Relaxed surfaces of HgAg2Cl4 (Cmmm)

Miller indices refer to the conventional cell with roughly a = 7.8 Å, b = 10.5 Å, c = 3.9 Å. A slab's termination, or an adsorbate's site, needn't be the most stable one. Unless it was free, the lattice is the bulk crystal's, which may come from another functional.

A (110) slab (12 Ag, 24 Cl and 6 Hg atoms), relaxed in r2SCAN+rVV10 with the first 26 atoms held:
42
Lattice="6.6753 0 0 0 7.8466 0 0 0 33.2393" pbc="T T F"
Cl 4.499 0 11.951
Cl 1.07 1.962 11.956
Cl 4.499 3.923 11.951
Cl 1.07 5.885 11.956
Hg 0 0 13.48
Ag 3.338 1.962 13.48
Hg 0 3.923 13.48
Ag 3.338 5.885 13.48
Cl 2.177 0 15.009
Cl 5.605 1.962 15.003
Cl 2.177 3.923 15.009
Cl 5.605 5.885 15.003
Ag 1.132 1.962 16.62
Ag 1.132 5.885 16.62
Cl 0.087 0 18.231
Cl 3.334 1.962 18.236
Cl 0.087 3.923 18.231
Cl 3.334 5.885 18.236
Hg 2.264 0 19.76
Ag 5.601 1.962 19.76
Hg 2.264 3.923 19.76
Ag 5.601 5.885 19.76
Cl 4.44 0 21.289
Cl 1.193 1.962 21.283
Cl 4.44 3.923 21.289
Cl 1.193 5.885 21.283
Cl 0.05 0 7.588
Cl 3.376 1.796 8.657
Cl 3.375 6.05 8.657
Cl 0.222 3.924 8.762
Hg 4.449 3.923 9.181
Ag 5.14 -0.001 9.533
Ag 0.903 1.46 9.458
Ag 0.903 6.389 9.458
Ag 3.799 3.923 23.706
Ag 1.36 2.465 23.781
Ag 1.36 5.383 23.781
Hg 4.49 0 24.058
Cl 2.042 0 24.477
Cl 5.564 2.127 24.582
Cl 5.564 5.72 24.582
Cl 2.214 3.924 25.651

A (110) slab (6 Ag, 12 Cl and 3 Hg atoms), relaxed in r2SCAN+rVV10 with the first 10 atoms held:
21
Lattice="3.9233 0 0 0 6.6753 0 0 0 31.6284" pbc="T T F"
Cl 0 2.177 11.869
Cl 1.962 5.605 11.864
Ag 1.962 1.132 13.48
Cl 0 0.087 15.091
Cl 1.962 3.334 15.096
Hg 0 2.264 16.62
Ag 1.962 5.601 16.62
Cl 1.962 1.193 18.143
Cl 0 4.44 18.149
Ag 1.962 3.396 19.76
Cl 0 4.235 7.921
Ag 1.962 5.613 8.554
Cl 1.962 1.509 8.728
Hg 0 0.068 10.236
Ag 1.962 3.473 10.416
Cl 0 2.28 21.242
Cl 1.962 5.498 21.276
Ag 1.962 0.908 22.79
Hg 0 4.305 23.007
Cl 1.962 3.012 24.239
Cl 0 6.473 24.229
